Relaxed surfaces of NTi2Cd2 (P-3m1)

Miller indices refer to the conventional cell with roughly a = 3.0 Å, c = 9.5 Å. A slab's termination, or an adsorbate's site, needn't be the most stable one. Unless it was free, the lattice is the bulk crystal's, which may come from another functional.

A (0 1 -1 10) slab (24 Cd, 12 N and 24 Ti atoms), relaxed in r2SCAN:
60
Lattice="3.0761 0 0 0 28.2635 0 0 0 29.8414" pbc="T T F"
Cd 0 3.06 7.587
Cd 1.538 5.529 8.363
Cd 0 7.925 9.238
Ti 1.538 1.388 9.492
N 0 0.147 10.077
Cd 1.538 10.353 10.079
Ti 0 3.885 10.367
Cd 0 12.817 10.889
Ti 1.538 27.384 10.91
N 1.538 2.672 11.107
Ti 1.538 6.325 11.257
Cd 1.538 15.303 11.692
Ti 0 1.449 11.81
N 0 5.134 12.001
Ti 0 8.778 12.115
Cd 0 25.328 12.368
Cd 0 17.799 12.497
Ti 1.538 3.933 12.735
N 1.538 7.6 12.889
Ti 1.538 11.253 12.934
Cd 1.538 20.289 13.334
Ti 0 6.404 13.64
N 0 10.078 13.716
Ti 0 13.739 13.734
Cd 1.538 28.009 13.684
Cd 0 22.809 14.18
Ti 1.538 8.896 14.493
N 1.538 12.565 14.523
Ti 1.538 16.23 14.533
Cd 0 2.338 14.714
Cd 1.538 25.283 15.127
Ti 0 11.391 15.308
N 0 15.056 15.319
Ti 0 18.725 15.348
Cd 1.538 4.812 15.662
Ti 1.538 13.882 16.107
N 1.538 17.543 16.125
Ti 1.538 21.217 16.202
Cd 0 27.875 16.158
Cd 0 7.332 16.508
Ti 0 16.368 16.907
N 0 20.021 16.953
Ti 0 23.688 17.106
Cd 1.538 9.821 17.345
Cd 1.538 2.293 17.473
Ti 1.538 18.842 17.726
N 1.538 22.487 17.84
Ti 1.538 26.172 18.032
Cd 0 12.318 18.149
Ti 0 21.296 18.584
N 0 24.949 18.735
Ti 0 0.237 18.931
Cd 1.538 14.803 18.952
Ti 1.538 23.736 19.474
Cd 0 17.268 19.763
N 1.538 27.474 19.764
Ti 0 26.233 20.349
Cd 1.538 19.696 20.603
Cd 0 22.092 21.479
Cd 1.538 24.561 22.255

A (0 1 -1 10) slab (36 Cd, 18 N and 36 Ti atoms), relaxed in r2SCAN:
90
Lattice="3.0761 0 0 0 28.2635 0 0 0 35.1806" pbc="T T F"
Cd 0 3.019 7.456
Cd 1.538 5.536 8.231
Cd 0 7.989 9.129
Ti 1.538 1.317 9.359
N 0 0.074 9.958
Cd 1.538 10.468 10.023
Ti 0 3.856 10.206
Ti 1.538 27.331 10.818
N 1.538 2.634 10.944
Cd 0 12.951 10.915
Ti 1.538 6.328 11.093
Ti 0 1.41 11.66
N 0 5.127 11.822
Cd 1.538 15.426 11.804
Ti 0 8.822 11.988
Cd 0 25.33 12.394
Ti 1.538 3.92 12.552
N 1.538 7.621 12.72
Cd 0 17.893 12.673
Ti 1.538 11.319 12.887
Ti 0 6.415 13.447
Cd 1.538 20.353 13.533
N 0 10.115 13.614
Cd 1.538 27.961 13.602
Ti 0 13.813 13.787
Ti 1.538 8.914 14.342
Cd 0 22.855 14.348
Cd 0 2.245 14.481
N 1.538 12.611 14.518
Ti 1.538 16.303 14.679
Ti 0 11.408 15.244
Cd 1.538 25.33 15.225
Cd 1.538 4.745 15.381
N 0 15.108 15.418
Ti 0 18.789 15.548
Ti 1.538 13.907 16.147
Cd 0 27.884 16.18
Cd 0 7.247 16.278
N 1.538 17.601 16.305
Ti 1.538 21.286 16.402
Ti 0 16.409 17.045
Cd 1.538 2.161 17.096
Cd 1.538 9.75 17.177
N 0 20.098 17.16
Ti 0 23.775 17.261
Ti 1.538 18.912 17.919
Cd 0 4.673 18.004
N 1.538 22.589 18.021
Cd 0 12.262 18.084
Ti 1.538 26.278 18.136
Ti 0 21.401 18.778
Cd 1.538 7.176 18.903
N 0 25.085 18.875
Ti 0 0.517 19.034
Cd 1.538 14.803 19.001
Ti 1.538 23.897 19.633
Cd 0 9.678 19.8
N 1.538 27.579 19.763
Ti 1.538 3.015 19.937
Cd 0 17.357 19.955
Ti 0 26.384 20.501
N 0 1.812 20.663
Cd 1.538 12.178 20.699
Ti 0 5.51 20.839
Cd 1.538 19.831 20.833
Ti 1.538 0.61 21.393
N 1.538 4.308 21.567
Cd 0 14.726 21.579
Cd 0 22.334 21.648
Ti 1.538 8.008 21.733
Ti 0 3.104 22.294
N 0 6.802 22.46
Cd 1.538 24.794 22.507
Ti 0 10.504 22.628
Cd 1.538 17.357 22.787
Ti 1.538 5.601 23.193
N 1.538 9.296 23.358
Cd 0 27.261 23.377
Ti 1.538 13.014 23.52
Ti 0 8.095 24.088
N 0 11.789 24.237
Cd 1.538 1.472 24.265
Ti 0 15.355 24.363
Ti 1.538 10.568 24.975
Cd 0 3.955 25.158
N 1.538 14.349 25.222
Ti 0 13.106 25.821
Cd 1.538 6.434 26.052
Cd 0 8.887 26.95
Cd 1.538 11.404 27.725

A (01-19) slab (22 Cd, 11 N and 22 Ti atoms), relaxed in r2SCAN:
55
Lattice="3.0761 0 0 -1.5381 25.7679 0 0 0 29.6145" pbc="T T F"
Cd 0 3.108 7.574
Cd 1.538 5.555 8.424
Ti 1.538 1.376 9.428
Cd 0 7.928 9.373
N 0 0.119 9.977
Cd 1.538 10.333 10.293
Ti 0 3.848 10.376
Ti 0 24.837 10.781
N 1.538 2.613 11.079
Cd 0 12.775 11.19
Ti 1.538 6.261 11.338
Ti 0 1.371 11.746
N 0 5.048 12.046
Cd 1.538 15.234 12.08
Cd 1.538 22.742 12.181
Ti 0 8.688 12.273
Ti 1.538 3.825 12.744
N 1.538 7.485 13.008
Cd 0 17.687 12.997
Ti 1.538 11.137 13.175
Cd 0 25.382 13.572
Ti 0 6.266 13.722
N 0 9.936 13.915
Cd 1.538 20.175 13.92
Ti 0 13.596 14.062
Cd 0 2.171 14.675
Ti 1.538 8.729 14.654
N 1.538 12.394 14.807
Cd 0 22.616 14.939
Ti 1.538 16.059 14.961
Ti 0 11.192 15.552
Cd 1.538 4.613 15.695
N 0 14.852 15.699
Ti 0 18.521 15.893
Cd 1.538 25.174 16.043
Ti 1.538 13.65 16.44
Cd 0 7.1 16.618
N 1.538 17.303 16.607
Ti 1.538 20.962 16.87
Ti 0 16.099 17.341
Cd 1.538 2.046 17.434
Cd 1.538 9.553 17.534
N 0 19.74 17.569
Ti 0 23.417 17.868
Ti 1.538 18.527 18.276
Cd 0 12.013 18.424
N 1.538 22.175 18.535
Ti 1.538 25.719 18.834
Ti 0 20.94 19.238
Cd 1.538 14.454 19.321
N 0 24.669 19.638
Cd 0 16.86 20.241
Ti 1.538 23.411 20.187
Cd 1.538 19.232 21.19
Cd 0 21.68 22.041

A (01-15) slab (14 Cd, 7 N and 14 Ti atoms), relaxed in r2SCAN:
35
Lattice="3.0761 0 0 -1.5381 16.3265 0 0 0 27.5492" pbc="T T F"
Cd 0 3.474 7.499
Ti 1.538 1.366 8.918
Cd 1.538 5.68 8.877
N 0 0.018 9.178
Ti 0 15.144 9.736
Ti 0 3.57 10.389
Cd 0 7.776 10.353
Cd 1.538 12.799 10.66
N 1.538 2.209 10.8
Ti 0 0.848 11.18
Cd 1.538 9.933 11.816
Ti 1.538 5.714 11.871
N 0 4.367 12.284
Cd 0 15.058 12.584
Ti 1.538 3.017 12.692
Cd 0 12.071 13.339
Ti 0 7.869 13.358
N 1.538 6.52 13.775
Cd 0 0.97 14.21
Ti 0 5.172 14.191
Ti 1.538 10.024 14.857
Cd 1.538 14.309 14.965
N 0 8.674 15.265
Cd 1.538 3.108 15.733
Ti 1.538 7.326 15.678
Ti 0 12.193 16.369
N 1.538 10.832 16.749
Cd 1.538 0.242 16.889
Cd 0 5.265 17.196
Ti 0 9.471 17.16
Ti 1.538 14.223 17.813
N 0 13.023 18.371
Ti 1.538 11.674 18.631
Cd 1.538 7.361 18.672
Cd 0 9.567 20.05

A (10-19) slab (22 Cd, 11 N and 22 Ti atoms), relaxed in r2SCAN:
55
Lattice="3.0761 0 0 1.5381 25.7679 0 0 0 30.2652" pbc="T T F"
Cd 1.538 0.635 7.476
Cd 1.538 24.128 8.485
Ti 1.538 3.199 8.922
Cd 3.076 21.846 9.455
Ti 3.076 1.128 9.933
N 3.076 3.26 10.195
Cd 1.538 19.511 10.357
Ti 3.076 24.56 11.001
Cd 3.076 17.139 11.247
N 1.538 0.836 11.361
Ti 1.538 2.908 11.545
Ti 1.538 22.156 11.97
Cd 1.538 14.731 12.136
N 1.538 24.189 12.365
Ti 3.076 0.468 12.69
Ti 3.076 19.721 12.889
Cd 3.076 12.301 13.034
Cd 1.538 5.567 13.142
N 3.076 21.741 13.321
Ti 3.076 23.776 13.707
Ti 1.538 17.269 13.792
Cd 1.538 9.879 13.982
Cd 3.076 3.066 14.107
N 1.538 19.291 14.233
Ti 3.076 14.813 14.69
Ti 1.538 21.309 14.663
Cd 3.076 7.41 14.961
N 3.076 16.833 15.133
Cd 1.538 0.489 15.304
Ti 1.538 12.357 15.602
Ti 3.076 18.854 15.575
N 1.538 14.375 16.032
Cd 1.538 4.832 16.158
Cd 1.538 23.787 16.284
Ti 1.538 16.397 16.473
Ti 3.076 9.891 16.558
N 3.076 11.925 16.945
Cd 3.076 2.331 17.123
Cd 3.076 21.365 17.231
Ti 3.076 13.946 17.376
Ti 1.538 7.431 17.575
N 1.538 9.477 17.9
Cd 1.538 18.935 18.129
Ti 1.538 11.51 18.295
Ti 3.076 4.99 18.721
N 3.076 7.062 18.904
Cd 3.076 16.527 19.018
Ti 3.076 9.106 19.264
Cd 1.538 14.156 19.909
N 1.538 4.638 20.07
Ti 1.538 6.771 20.333
Cd 3.076 11.82 20.81
Ti 3.076 4.699 21.343
Cd 1.538 9.539 21.78
Cd 3.076 7.263 22.789

A (10-18) slab (20 Cd, 10 N and 20 Ti atoms), relaxed in r2SCAN:
50
Lattice="3.0761 0 0 0 23.3096 0 0 0 30.0349" pbc="T T F"
Cd 1.538 0.929 7.48
Cd 0 22 8.573
Ti 1.538 3.543 8.832
Cd 1.538 19.755 9.63
Ti 0 1.511 9.917
N 0 3.651 10.103
Cd 0 17.456 10.632
Ti 1.538 22.524 11.071
N 1.538 1.271 11.355
Ti 1.538 3.349 11.464
Cd 1.538 15.118 11.619
Ti 0 20.155 12.133
N 0 22.203 12.447
Cd 0 12.749 12.616
Ti 0 0.951 12.697
Cd 1.538 6.062 12.967
Ti 1.538 17.755 13.155
N 1.538 19.793 13.499
Cd 1.538 10.382 13.657
Ti 1.538 21.842 13.805
Cd 0 3.6 14.021
Ti 0 15.342 14.159
N 0 17.382 14.515
Cd 0 7.961 14.729
Ti 0 19.418 14.86
Ti 1.538 12.928 15.175
Cd 1.538 1.075 15.306
N 1.538 14.964 15.52
Ti 1.538 17.004 15.876
Cd 1.538 5.436 16.014
Ti 0 10.503 16.23
Cd 0 21.963 16.378
N 0 12.552 16.536
Ti 0 14.59 16.879
Cd 0 2.973 17.068
Ti 1.538 8.085 17.338
Cd 1.538 19.596 17.419
N 1.538 10.142 17.587
Ti 1.538 12.19 17.902
Cd 0 17.228 18.416
Ti 0 5.687 18.57
N 0 7.765 18.68
Ti 0 9.822 18.964
Cd 1.538 14.889 19.403
N 1.538 5.385 19.932
Ti 1.538 7.525 20.118
Cd 0 12.59 20.405
Ti 0 5.493 21.203
Cd 1.538 10.345 21.462
Cd 0 8.107 22.555

A (1 0 -1 10) slab (24 Cd, 12 N and 24 Ti atoms), relaxed in r2SCAN with the first 37 atoms held:
60
Lattice="3.0761 0 0 0 28.2635 0 0 0 29.5447" pbc="T T F"
Ti 1.538 2.678 11.638
Ti 0 24.36 11.677
Cd 0 16.866 11.799
N 0 26.395 12.103
Cd 0 7.66 12.406
Ti 0 0.167 12.528
Ti 1.538 21.849 12.567
Cd 1.538 14.355 12.689
N 1.538 23.884 12.993
Cd 1.538 5.149 13.296
Ti 1.538 25.919 13.418
Ti 0 19.338 13.457
Cd 0 11.844 13.579
N 0 21.373 13.882
Cd 0 2.638 14.186
Ti 1.538 16.827 14.347
Ti 0 23.408 14.308
Cd 1.538 9.333 14.469
N 1.538 18.862 14.772
Cd 1.538 0.127 15.076
Ti 0 14.316 15.237
Ti 1.538 20.897 15.198
Cd 0 6.822 15.359
N 0 16.351 15.662
Cd 0 25.88 15.966
Ti 1.538 11.805 16.127
Ti 0 18.386 16.088
Cd 1.538 4.311 16.249
N 1.538 13.84 16.552
Cd 1.538 23.369 16.856
Ti 0 9.294 17.017
Ti 1.538 15.875 16.977
Cd 0 1.8 17.139
N 0 11.329 17.442
Cd 0 20.858 17.745
Ti 1.538 6.783 17.906
Ti 0 13.364 17.867
Cd 1.538 0.868 7.447
Cd 0 26.69 8.223
Ti 1.538 3.501 9.042
Cd 1.538 24.29 9.12
Ti 0 1.089 9.874
Cd 0 21.846 10.002
N 0 3.104 10.337
Ti 0 5.093 10.72
Ti 1.538 26.857 10.76
Cd 1.538 19.365 10.887
N 1.538 0.63 11.223
N 1.538 8.83 18.327
Cd 1.538 18.364 18.657
Ti 1.538 10.866 18.79
Ti 0 4.211 18.988
N 0 6.318 19.206
Cd 0 15.881 19.54
Ti 0 8.393 19.677
N 1.538 4.143 20.129
Cd 1.538 13.439 20.422
Ti 1.538 6.002 20.496
Cd 0 11.052 21.329
Cd 1.538 8.635 22.113

A (10-17) slab (18 Cd, 9 N and 18 Ti atoms), relaxed in r2SCAN:
45
Lattice="3.0761 0 0 1.5381 20.9017 0 0 0 29.7139" pbc="T T F"
Cd 1.538 1.279 7.492
Ti 1.538 3.955 8.722
Cd 1.538 19.993 8.685
Ti 3.076 1.972 9.897
Cd 3.076 17.802 9.851
N 3.076 4.119 9.985
Cd 1.538 15.552 10.966
Ti 3.076 20.63 11.156
N 1.538 1.797 11.344
Ti 1.538 3.879 11.36
Cd 3.076 13.268 12.077
Ti 1.538 18.311 12.335
N 1.538 20.373 12.545
Ti 3.076 1.54 12.699
Cd 1.538 6.654 12.735
Cd 1.538 10.977 13.237
Ti 3.076 15.962 13.477
N 3.076 18.017 13.717
Cd 3.076 4.244 13.904
Ti 3.076 20.079 13.919
Cd 3.076 8.624 14.419
Ti 1.538 13.606 14.617
N 1.538 15.659 14.857
Ti 1.538 17.712 15.097
Cd 1.538 1.792 15.295
Cd 1.538 6.172 15.81
Ti 3.076 11.239 15.795
N 3.076 13.301 15.997
Ti 3.076 15.356 16.237
Cd 1.538 20.341 16.477
Cd 3.076 3.762 16.979
Ti 1.538 8.876 17.015
N 1.538 10.945 17.169
Ti 1.538 13.007 17.379
Cd 3.076 18.05 17.637
Ti 3.076 6.538 18.353
N 3.076 8.619 18.37
Ti 3.076 10.688 18.558
Cd 1.538 15.766 18.748
N 1.538 6.297 19.728
Ti 1.538 8.444 19.817
Cd 3.076 13.516 19.863
Ti 3.076 6.461 20.992
Cd 1.538 11.325 21.029
Cd 3.076 9.137 22.222

A (10-16) slab (16 Cd, 8 N and 16 Ti atoms), relaxed in r2SCAN:
40
Lattice="3.0761 0 0 0 18.564 0 0 0 29.2541" pbc="T T F"
Cd 1.538 1.691 7.502
Ti 1.538 4.433 8.571
Cd 0 18.147 8.827
N 0 4.674 9.824
Ti 0 2.525 9.863
Cd 1.538 16.031 10.124
Ti 1.538 4.519 11.209
Ti 1.538 0.359 11.258
N 1.538 2.438 11.318
Cd 0 13.858 11.382
Cd 1.538 7.367 12.424
Ti 0 16.68 12.578
N 0 0.19 12.661
Ti 0 2.264 12.684
Cd 1.538 11.676 12.677
Cd 0 5.035 13.729
Ti 1.538 14.412 13.878
Cd 0 9.424 14
N 1.538 16.474 13.978
Ti 1.538 18.546 14.052
Ti 0 12.128 15.202
Cd 1.538 2.686 15.254
N 0 14.201 15.276
Ti 0 16.263 15.376
Cd 1.538 7.076 15.525
Cd 0 0.434 16.577
Ti 1.538 9.846 16.57
N 1.538 11.921 16.593
Ti 1.538 13.994 16.676
Cd 0 4.743 16.83
N 0 9.673 17.937
Cd 1.538 16.816 17.872
Ti 0 7.591 18.045
Ti 0 11.751 17.996
Cd 0 14.644 19.13
N 1.538 7.437 19.43
Ti 1.538 9.585 19.391
Cd 1.538 12.528 20.427
Ti 0 7.677 20.683
Cd 0 10.419 21.752

A (10-15) slab (14 Cd, 7 N and 14 Ti atoms), relaxed in r2SCAN:
35
Lattice="3.0761 0 0 1.5381 16.3265 0 0 0 28.5762" pbc="T T F"
Cd 1.538 2.218 7.506
Ti 1.538 5.028 8.373
Cd 3.076 0.214 8.986
N 3.076 5.357 9.603
Ti 3.076 3.216 9.803
Cd 3.076 14.538 10.457
Ti 1.538 5.305 10.996
N 1.538 3.236 11.259
Ti 1.538 1.154 11.363
Cd 1.538 12.503 11.933
Cd 1.538 8.237 11.989
Ti 3.076 3.168 12.637
N 3.076 1.097 12.777
Ti 1.538 15.355 12.874
Cd 3.076 10.391 13.426
Cd 3.076 6.015 13.469
Ti 1.538 1.007 14.179
N 3.076 15.266 14.288
Ti 3.076 13.198 14.397
Cd 1.538 8.19 15.108
Cd 1.538 3.813 15.15
Ti 1.538 15.176 15.702
N 1.538 13.108 15.8
Ti 1.538 11.036 15.94
Cd 3.076 1.702 16.643
Cd 3.076 5.968 16.587
Ti 3.076 13.05 17.213
N 3.076 10.969 17.317
Ti 3.076 8.9 17.58
Cd 3.076 15.993 18.119
Ti 1.538 10.988 18.773
N 1.538 8.848 18.973
Cd 1.538 13.991 19.59
Ti 3.076 9.177 20.204
Cd 3.076 11.987 21.071

A (10-14) slab (12 Cd, 6 N and 12 Ti atoms), relaxed in r2SCAN:
30
Lattice="3.0761 0 0 0 14.2367 0 0 0 27.5482" pbc="T T F"
Cd 1.538 2.857 7.501
Ti 1.538 5.726 8.101
Cd 0 1.012 9.179
N 0 6.174 9.29
Ti 0 4.06 9.701
Ti 1.538 6.261 10.68
Cd 1.538 13.451 10.895
N 1.538 4.224 11.15
Cd 1.538 9.279 11.365
Ti 1.538 2.167 11.482
Ti 0 4.307 12.523
Cd 0 11.55 12.609
N 0 2.267 12.892
Cd 0 7.231 13.064
Ti 0 0.219 13.247
Ti 1.538 2.332 14.301
Cd 1.538 9.557 14.484
N 1.538 0.285 14.656
Cd 1.538 5.239 14.939
Ti 1.538 12.481 15.025
Ti 0 0.384 16.067
Cd 0 7.509 16.183
N 0 12.565 16.398
Cd 0 3.338 16.653
Ti 0 10.527 16.868
Ti 1.538 12.728 17.847
N 1.538 10.614 18.259
Cd 1.538 1.539 18.369
Ti 0 11.062 19.447
Cd 0 13.932 20.047

A (10-13) slab (12 Cd, 6 N and 12 Ti atoms), relaxed in r2SCAN:
30
Lattice="3.0761 0 0 1.5381 12.3695 0 0 0 27.9935" pbc="T T F"
Cd 1.538 3.612 7.501
Ti 1.538 6.523 7.741
N 3.076 7.125 8.858
Cd 3.076 2.043 9.446
Ti 3.076 5.084 9.541
Ti 1.538 7.395 10.22
Cd 1.538 10.462 10.415
N 1.538 5.448 10.96
Cd 1.538 0.483 11.425
Ti 1.538 3.467 11.603
Ti 3.076 5.72 12.309
Cd 3.076 8.708 12.437
N 3.076 3.759 12.974
Cd 1.538 11.161 13.494
Ti 3.076 1.784 13.634
Ti 1.538 4.022 14.36
Cd 1.538 7.014 14.499
N 1.538 2.046 15.02
Cd 3.076 9.466 15.556
Ti 1.538 0.086 15.685
Ti 3.076 2.338 16.39
Cd 3.076 5.323 16.568
N 3.076 0.357 17.033
Cd 1.538 7.713 17.579
Ti 1.538 10.78 17.774
Ti 1.538 0.722 18.452
Cd 1.538 3.762 18.548
N 3.076 11.05 19.135
Ti 1.538 11.652 20.252
Cd 3.076 2.194 20.492
